Relaxed surfaces of Ta8AsHf4Sb2Bi (Pmm2)

Miller indices refer to the conventional cell with roughly a = 3.5 Å, b = 4.4 Å, c = 19.6 Å. A slab's termination, or an adsorbate's site, needn't be the most stable one. Unless it was free, the lattice is the bulk crystal's, which may come from another functional.

A (001) slab (1 As, 1 Bi, 4 Hf, 2 Sb and 8 Ta atoms), relaxed in PBEsol with the first 8 atoms held:
16
Lattice="3.5155 0 0 0 4.4774 0 0 0 32.1936" pbc="T T F"
Ta 0 2.239 12.408
Ta 1.758 0 12.553
As 1.758 2.239 14.429
Hf 0 0 14.903
Hf 1.758 2.239 17.168
Sb 0 0 17.759
Ta 0 2.239 19.742
Ta 1.758 0 19.953
Bi 1.758 0 7.63
Hf 0 2.239 8.018
Ta 1.758 2.239 10.198
Ta 0 0 10.301
Ta 1.758 2.239 21.993
Ta 0 0 22.188
Sb 0 2.239 24.308
Hf 1.758 0 24.442
